Relaxed structures from a DFT study of Pt on Si's site at the Lomer edge dislocation in Si (Fd-3m)

They can include metastable forms and reference structures, such as a clean host or a free molecule. Learned potentials proposed many of the starting structures, and made any amorphous part.

The defect in the dipole's cell (PtSi559), relaxed in r2SCAN:
560
Lattice="19.118 -19.3038 -1.9265 19.1181 19.3038 1.9234 0 0 15.3992" pbc="T T T"
Si 19.199 -17.247 -0.001
Si 21.215 -15.864 -0.002
Si 17.389 -15.841 -0.002
Si 15.896 -11.676 -0.001
Si 19.629 -11.735 -0.002
Si 23.469 -11.728 -0.003
Si 12.125 -11.56 -0.002
Si 25.449 -10.364 -0.002
Si 14.049 -10.294 -0.001
Si 17.786 -10.312 -0.002
Si 21.552 -10.34 -0.003
Si 8.273 -6.475 0
Si 12.113 -6.476 0
Si 15.827 -6.307 -0.001
Si 19.537 -6.179 -0.002
Si 23.406 -6.154 -0.003
Si 27.363 -6.032 -0.003
Si 31.287 -6.045 -0.002
Si 10.193 -5.24 0
Si 6.491 -5.025 0
Si 13.896 -5.025 -0.001
Si 17.579 -4.81 -0.002
Si 21.404 -4.789 -0.003
Si 25.302 -4.731 -0.003
Si 33.345 -4.742 -0.002
Si 29.337 -4.582 -0.002
Si 9.002 -1.246 -0.001
Si 11.383 -1.247 0
Si 5.411 -0.766 0
Si 14.971 -0.764 -0.001
Si 1.543 -0.709 0
Si 18.841 -0.694 -0.002
Si 26.729 -0.674 -0.002
Si 35.909 -0.667 -0.003
Si 31.97 -0.55 -0.002
Si 22.763 -0.527 -0.003
Si 24.001 2.094 1.785
Si 18.85 -18.591 1.924
Si 17.579 -14.484 1.923
Si 21.394 -14.493 1.923
Si 19.531 -13.103 1.923
Si 23.395 -13.131 1.923
Si 15.827 -12.989 1.924
Si 10.192 -9.018 1.926
Si 14.05 -9.01 1.924
Si 17.787 -8.975 1.923
Si 21.554 -8.947 1.921
Si 25.451 -8.927 1.922
Si 29.315 -8.926 1.923
Si 8.262 -7.751 1.925
Si 12.123 -7.751 1.926
Si 15.893 -7.621 1.924
Si 23.472 -7.56 1.921
Si 19.633 -7.55 1.921
Si 27.381 -7.48 1.922
Si 10.194 -3.995 1.925
Si 6.584 -3.724 1.925
Si 13.804 -3.724 1.925
Si 17.392 -3.452 1.921
Si 21.238 -3.386 1.896
Si 25.201 -3.329 1.919
Si 33.476 -3.345 1.924
Si 29.358 -3.145 1.943
Si 8.505 -2.48 1.924
Si 11.882 -2.479 1.925
Si 4.988 -2.1 1.925
Si 15.399 -2.097 1.923
Si 19.198 -2.038 1.918
Si 23.108 -1.968 1.902
Si 35.577 -2.021 1.923
Si 27.149 -1.945 1.926
Si 31.584 -1.902 1.925
Si 7.936 1.896 1.924
Si 12.44 1.895 1.924
Si 3.937 2.023 1.925
Si 16.433 2.027 1.924
Si 20.278 2.076 1.923
Si 34.52 2.1 1.921
Si 27.618 2.442 1.894
Si 31.001 2.48 1.92
Si 10.187 3.112 1.924
Si 6.042 3.345 1.924
Si 14.331 3.345 1.924
Si 18.266 3.449 1.926
Si 22.077 3.496 1.919
Si 25.674 3.664 1.876
Si 32.924 3.724 1.923
Si 29.293 3.976 1.915
Si 8.256 7.487 1.924
Si 12.128 7.485 1.924
Si 16.032 7.572 1.925
Si 19.868 7.574 1.927
Si 23.61 7.624 1.921
Si 27.377 7.742 1.923
Si 10.193 8.929 1.924
Si 14.055 8.935 1.924
Si 17.947 8.964 1.926
Si 21.72 8.985 1.924
Si 25.455 9.008 1.923
Si 29.31 9.006 1.924
Si 23.682 12.992 1.924
Si 16.116 13.136 1.925
Si 19.979 13.108 1.924
Si 18.116 14.497 1.924
Si 21.93 14.486 1.924
Si 19.199 -17.247 3.848
Si 21.215 -15.864 3.848
Si 17.39 -15.84 3.848
Si 15.896 -11.676 3.849
Si 19.629 -11.735 3.848
Si 23.469 -11.728 3.847
Si 12.123 -11.564 3.846
Si 25.448 -10.363 3.847
Si 14.046 -10.296 3.847
Si 17.785 -10.312 3.848
Si 21.552 -10.338 3.847
Si 15.828 -6.307 3.848
Si 19.544 -6.168 3.836
Si 23.402 -6.154 3.843
Si 27.36 -6.034 3.848
Si 10.194 -5.241 3.85
Si 17.58 -4.808 3.846
Si 21.414 -4.771 3.831
Si 25.297 -4.733 3.843
Si 33.343 -4.741 3.85
Si 9.001 -1.245 3.849
Si 11.383 -1.246 3.85
Si 14.972 -0.764 3.848
Si 1.541 -0.709 3.85
Si 18.845 -0.701 3.846
Si 22.72 -0.655 3.842
Si 35.906 -0.666 3.847
Si 26.678 -0.558 3.812
Si 31.965 -0.544 3.846
Si 7.544 0.545 3.849
Si 12.837 0.545 3.849
Si 3.604 0.669 3.85
Si 16.777 0.672 3.847
Si 20.651 0.723 3.84
Si 24.53 0.765 3.761
Si 34.098 0.768 3.847
Si 28.121 1.241 3.839
Si 30.505 1.244 3.844
Si 10.189 4.574 3.849
Si 6.168 4.743 3.849
Si 14.211 4.742 3.85
Si 25.588 4.982 3.821
Si 33.018 5.025 3.847
Si 29.307 5.225 3.839
Si 8.229 6.039 3.849
Si 12.151 6.037 3.85
Si 23.678 6.3 3.839
Si 27.375 6.442 3.83
Si 31.227 6.465 3.844
Si 21.724 10.319 3.849
Si 25.456 10.29 3.849
Si 19.88 11.741 3.85
Si 23.613 11.679 3.849
Si 22.12 15.842 3.849
Si 18.298 15.867 3.85
Si 20.313 17.251 3.849
Si 8.274 -6.477 3.851
Si 12.112 -6.478 3.852
Si 31.289 -6.049 3.857
Si 6.492 -5.026 3.85
Si 13.896 -5.027 3.85
Si 29.338 -4.594 3.859
Si 5.41 -0.766 3.85
Si 18.098 4.814 3.852
Si 21.908 4.831 3.855
Si 16.1 6.172 3.851
Si 19.959 6.206 3.852
Si 14.06 10.367 3.851
Si 17.954 10.35 3.852
Si 16.038 11.736 3.851
Si 12.137 11.816 3.851
Si 24.103 2.095 5.737
Si 18.85 -18.591 5.773
Si 17.58 -14.483 5.773
Si 21.395 -14.492 5.773
Si 19.532 -13.102 5.773
Si 23.395 -13.131 5.772
Si 15.828 -12.988 5.775
Si 10.184 -9.033 5.774
Si 14.048 -9.012 5.773
Si 17.79 -8.969 5.769
Si 21.553 -8.945 5.771
Si 25.45 -8.927 5.772
Si 29.314 -8.925 5.773
Si 8.261 -7.754 5.774
Si 12.117 -7.76 5.774
Si 15.892 -7.621 5.773
Si 23.471 -7.558 5.77
Si 19.636 -7.541 5.766
Si 27.378 -7.479 5.773
Si 10.193 -3.994 5.774
Si 6.583 -3.723 5.774
Si 13.804 -3.723 5.774
Si 17.389 -3.454 5.772
Si 21.22 -3.421 5.769
Si 25.168 -3.336 5.768
Si 33.466 -3.341 5.772
Si 29.319 -3.111 5.769
Si 8.505 -2.479 5.774
Si 11.881 -2.479 5.774
Si 4.987 -2.099 5.775
Si 15.398 -2.097 5.773
Si 19.197 -2.045 5.771
Si 23.065 -2.009 5.769
Si 35.571 -2.019 5.772
Si 27.058 -1.887 5.761
Si 31.571 -1.893 5.772
Si 7.937 1.896 5.774
Si 12.444 1.895 5.774
Si 3.937 2.023 5.775
Si 16.445 2.023 5.773
Si 20.304 2.057 5.771
Si 34.522 2.101 5.772
Si 27.623 2.47 5.767
Si 31.002 2.476 5.77
Si 10.19 3.112 5.774
Si 6.042 3.345 5.774
Si 14.338 3.343 5.774
Si 18.285 3.439 5.772
Si 22.116 3.459 5.765
Si 25.7 3.713 5.765
Si 32.924 3.723 5.772
Si 29.31 3.988 5.77
Si 8.256 7.487 5.774
Si 12.128 7.484 5.775
Si 16.034 7.571 5.776
Si 19.873 7.566 5.777
Si 23.614 7.613 5.769
Si 27.368 7.721 5.762
Si 10.193 8.929 5.775
Si 14.056 8.934 5.776
Si 17.951 8.959 5.777
Si 21.724 8.978 5.771
Si 25.456 9.001 5.771
Si 29.301 8.993 5.767
Si 23.682 12.991 5.774
Si 16.115 13.137 5.776
Si 19.979 13.107 5.775
Si 18.116 14.497 5.775
Si 21.931 14.486 5.774
Si 19.199 -17.247 7.698
Si 21.215 -15.864 7.698
Si 17.39 -15.839 7.698
Si 15.899 -11.671 7.698
Si 19.629 -11.733 7.698
Si 23.468 -11.727 7.697
Si 12.124 -11.563 7.701
Si 25.447 -10.363 7.697
Si 14.047 -10.295 7.7
Si 17.79 -10.304 7.698
Si 21.551 -10.337 7.697
Si 8.273 -6.477 7.698
Si 12.111 -6.478 7.696
Si 15.826 -6.307 7.698
Si 19.535 -6.181 7.697
Si 23.399 -6.157 7.697
Si 27.354 -6.03 7.697
Si 31.278 -6.035 7.697
Si 10.192 -5.241 7.698
Si 6.491 -5.026 7.698
Si 13.895 -5.027 7.697
Si 17.578 -4.81 7.697
Si 21.4 -4.793 7.697
Si 25.292 -4.731 7.697
Si 33.339 -4.738 7.697
Si 29.316 -4.567 7.697
Si 9.002 -1.245 7.699
Si 11.383 -1.246 7.699
Si 5.41 -0.766 7.7
Si 14.973 -0.765 7.698
Si 1.54 -0.709 7.7
Si 18.847 -0.705 7.698
Si 22.722 -0.66 7.697
Si 35.905 -0.665 7.697
Si 26.667 -0.546 7.697
Si 31.963 -0.544 7.697
Si 7.544 0.545 7.699
Si 12.838 0.545 7.699
Si 3.604 0.669 7.7
Si 16.78 0.67 7.698
Si 20.656 0.715 7.697
Si 24.531 0.765 7.697
Si 34.098 0.768 7.697
Si 28.122 1.244 7.697
Si 30.505 1.245 7.698
Si 10.191 4.573 7.699
Si 6.168 4.744 7.699
Si 14.214 4.74 7.699
Si 18.108 4.807 7.698
Si 21.929 4.81 7.697
Si 25.602 5.011 7.697
Si 33.018 5.025 7.698
Si 29.312 5.231 7.698
Si 8.229 6.038 7.699
Si 12.153 6.036 7.699
Si 16.107 6.166 7.698
Si 19.974 6.192 7.698
Si 23.68 6.304 7.697
Si 27.387 6.459 7.698
Si 31.231 6.469 7.697
Si 21.727 10.313 7.698
Si 25.457 10.284 7.698
Si 14.061 10.366 7.702
Si 17.954 10.35 7.699
Si 16.038 11.736 7.7
Si 19.882 11.737 7.699
Si 23.615 11.675 7.698
Si 12.138 11.814 7.705
Si 22.118 15.843 7.698
Si 18.293 15.869 7.699
Si 20.31 17.251 7.698
Si 18.851 -18.592 9.623
Si 17.58 -14.483 9.623
Si 21.394 -14.492 9.622
Si 19.531 -13.102 9.623
Si 23.394 -13.131 9.622
Si 15.828 -12.987 9.622
Si 10.192 -9.018 9.623
Si 14.051 -9.009 9.624
Si 17.791 -8.969 9.627
Si 21.554 -8.945 9.623
Si 25.45 -8.927 9.622
Si 29.314 -8.925 9.621
Si 8.262 -7.751 9.624
Si 12.124 -7.751 9.622
Si 15.895 -7.619 9.624
Si 23.471 -7.558 9.623
Si 19.637 -7.542 9.629
Si 27.378 -7.479 9.621
Si 10.193 -3.995 9.623
Si 6.583 -3.724 9.623
Si 13.803 -3.725 9.622
Si 17.388 -3.455 9.623
Si 21.22 -3.421 9.625
Si 25.168 -3.336 9.625
Si 33.466 -3.341 9.622
Si 29.319 -3.112 9.625
Si 8.505 -2.479 9.623
Si 11.881 -2.48 9.624
Si 4.987 -2.1 9.624
Si 15.398 -2.098 9.622
Si 19.197 -2.046 9.624
Si 23.064 -2.009 9.624
Si 35.572 -2.02 9.622
Si 27.058 -1.887 9.633
Si 31.571 -1.894 9.623
Si 7.937 1.896 9.624
Si 12.444 1.895 9.623
Si 3.937 2.023 9.624
Si 16.445 2.023 9.623
Si 20.303 2.057 9.623
Si 34.522 2.101 9.622
Si 27.623 2.47 9.627
Si 31.002 2.476 9.625
Si 10.19 3.111 9.623
Si 6.042 3.345 9.624
Si 14.338 3.343 9.623
Si 18.285 3.439 9.623
Si 22.116 3.459 9.629
Si 25.7 3.713 9.63
Si 32.924 3.723 9.623
Si 29.31 3.988 9.625
Si 8.255 7.487 9.624
Si 12.128 7.483 9.623
Si 16.036 7.568 9.622
Si 19.873 7.566 9.618
Si 23.614 7.613 9.626
Si 27.368 7.721 9.634
Si 10.193 8.928 9.623
Si 14.059 8.93 9.623
Si 17.951 8.958 9.621
Si 21.725 8.977 9.624
Si 25.456 9.001 9.625
Si 29.302 8.994 9.629
Si 23.681 12.991 9.621
Si 16.112 13.139 9.623
Si 19.978 13.107 9.622
Si 18.114 14.497 9.623
Si 21.929 14.486 9.622
Si 24.103 2.095 9.656
Si 19.199 -17.247 11.548
Si 21.215 -15.864 11.547
Si 17.389 -15.841 11.548
Si 15.897 -11.675 11.548
Si 19.63 -11.734 11.548
Si 23.469 -11.728 11.547
Si 12.125 -11.56 11.549
Si 25.448 -10.363 11.547
Si 14.049 -10.294 11.548
Si 17.786 -10.311 11.548
Si 21.552 -10.338 11.547
Si 8.274 -6.475 11.549
Si 12.114 -6.475 11.548
Si 15.829 -6.306 11.549
Si 27.36 -6.034 11.546
Si 31.29 -6.05 11.538
Si 10.194 -5.24 11.549
Si 6.491 -5.025 11.549
Si 13.897 -5.025 11.548
Si 17.58 -4.808 11.55
Si 33.344 -4.742 11.545
Si 29.338 -4.594 11.536
Si 9.001 -1.246 11.548
Si 11.383 -1.247 11.549
Si 5.41 -0.766 11.549
Si 14.972 -0.765 11.547
Si 1.541 -0.709 11.549
Si 18.845 -0.701 11.549
Si 35.906 -0.666 11.547
Si 31.966 -0.544 11.548
Si 7.544 0.544 11.549
Si 12.837 0.545 11.548
Si 3.604 0.669 11.549
Si 16.777 0.672 11.549
Si 34.099 0.767 11.546
Si 10.189 4.573 11.548
Si 6.167 4.743 11.548
Si 14.211 4.742 11.548
Si 18.099 4.813 11.545
Si 21.908 4.831 11.539
Si 33.019 5.027 11.546
Si 8.228 6.038 11.548
Si 12.15 6.036 11.548
Si 16.101 6.17 11.547
Si 19.959 6.206 11.544
Si 17.954 10.35 11.545
Si 21.724 10.319 11.546
Si 25.456 10.29 11.547
Si 14.061 10.365 11.544
Si 16.038 11.735 11.546
Si 19.879 11.741 11.547
Si 23.613 11.679 11.546
Si 12.138 11.814 11.542
Si 22.118 15.842 11.548
Si 18.294 15.868 11.548
Si 20.31 17.251 11.548
Si 19.545 -6.168 11.558
Si 23.403 -6.154 11.55
Si 21.414 -4.771 11.562
Si 25.297 -4.733 11.551
Si 22.72 -0.655 11.551
Si 26.678 -0.557 11.582
Si 20.651 0.723 11.554
Si 24.53 0.765 11.632
Si 28.121 1.241 11.554
Si 30.505 1.243 11.552
Si 25.588 4.982 11.574
Si 29.308 5.225 11.556
Si 23.679 6.3 11.556
Si 27.375 6.442 11.565
Si 31.227 6.465 11.55
Si 18.852 -18.592 13.473
Si 17.58 -14.484 13.473
Si 21.395 -14.493 13.472
Si 19.531 -13.103 13.472
Si 23.395 -13.131 13.472
Si 15.828 -12.989 13.473
Si 10.191 -9.018 13.474
Si 14.05 -9.01 13.473
Si 17.788 -8.974 13.473
Si 21.555 -8.947 13.473
Si 25.451 -8.928 13.472
Si 29.315 -8.926 13.472
Si 12.123 -7.751 13.474
Si 8.262 -7.75 13.474
Si 15.893 -7.62 13.473
Si 23.473 -7.56 13.473
Si 19.633 -7.55 13.474
Si 27.381 -7.48 13.472
Si 10.194 -3.995 13.474
Si 6.584 -3.724 13.474
Si 13.805 -3.723 13.473
Si 17.392 -3.452 13.474
Si 21.238 -3.386 13.498
Si 25.202 -3.328 13.474
Si 33.476 -3.345 13.471
Si 29.359 -3.145 13.452
Si 8.505 -2.479 13.473
Si 11.882 -2.479 13.474
Si 4.988 -2.1 13.474
Si 15.4 -2.096 13.473
Si 19.198 -2.038 13.477
Si 23.109 -1.968 13.491
Si 35.577 -2.021 13.471
Si 27.15 -1.944 13.468
Si 31.584 -1.902 13.47
Si 7.936 1.895 13.474
Si 12.44 1.895 13.473
Si 3.937 2.023 13.474
Si 16.433 2.026 13.472
Si 20.278 2.076 13.471
Si 34.521 2.1 13.472
Si 27.618 2.442 13.5
Si 31.002 2.48 13.475
Si 10.187 3.112 13.473
Si 6.042 3.345 13.473
Si 14.33 3.345 13.473
Si 18.266 3.448 13.47
Si 22.076 3.497 13.475
Si 25.675 3.665 13.518
Si 32.925 3.725 13.47
Si 29.294 3.976 13.48
Si 8.255 7.487 13.473
Si 12.127 7.485 13.473
Si 16.032 7.572 13.472
Si 19.868 7.574 13.469
Si 23.61 7.624 13.473
Si 27.377 7.742 13.472
Si 10.193 8.929 13.473
Si 14.055 8.935 13.472
Si 17.947 8.963 13.471
Si 21.72 8.985 13.471
Si 25.455 9.008 13.472
Si 29.31 9.006 13.471
Si 23.682 12.992 13.472
Si 16.115 13.136 13.472
Si 19.978 13.108 13.472
Si 18.116 14.497 13.473
Si 21.93 14.486 13.473
Si 24.001 2.095 13.607
Si 7.545 0.544 15.399
Si 12.836 0.546 15.398
Si 3.605 0.669 15.399
Si 16.773 0.677 15.398
Si 20.642 0.742 15.397
Pt 24.694 0.711 15.395
Si 34.1 0.763 15.396
Si 28.13 1.172 15.397
Si 30.517 1.241 15.397
Si 10.188 4.574 15.398
Si 6.167 4.743 15.398
Si 14.208 4.743 15.398
Si 18.095 4.816 15.397
Si 21.893 4.849 15.397
Si 25.604 5.029 15.397
Si 33.019 5.025 15.397
Si 29.31 5.232 15.397
Si 8.228 6.039 15.398
Si 12.149 6.038 15.398
Si 16.098 6.173 15.398
Si 19.95 6.218 15.397
Si 23.672 6.311 15.397
Si 27.392 6.47 15.397
Si 31.231 6.468 15.397
Si 21.723 10.32 15.397
Si 25.456 10.292 15.397
Si 14.06 10.367 15.397
Si 17.953 10.35 15.398
Si 16.038 11.736 15.398
Si 19.879 11.741 15.398
Si 23.613 11.68 15.397
Si 12.137 11.816 15.397
Si 22.12 15.842 15.398
Si 18.298 15.867 15.398
Si 20.312 17.251 15.398
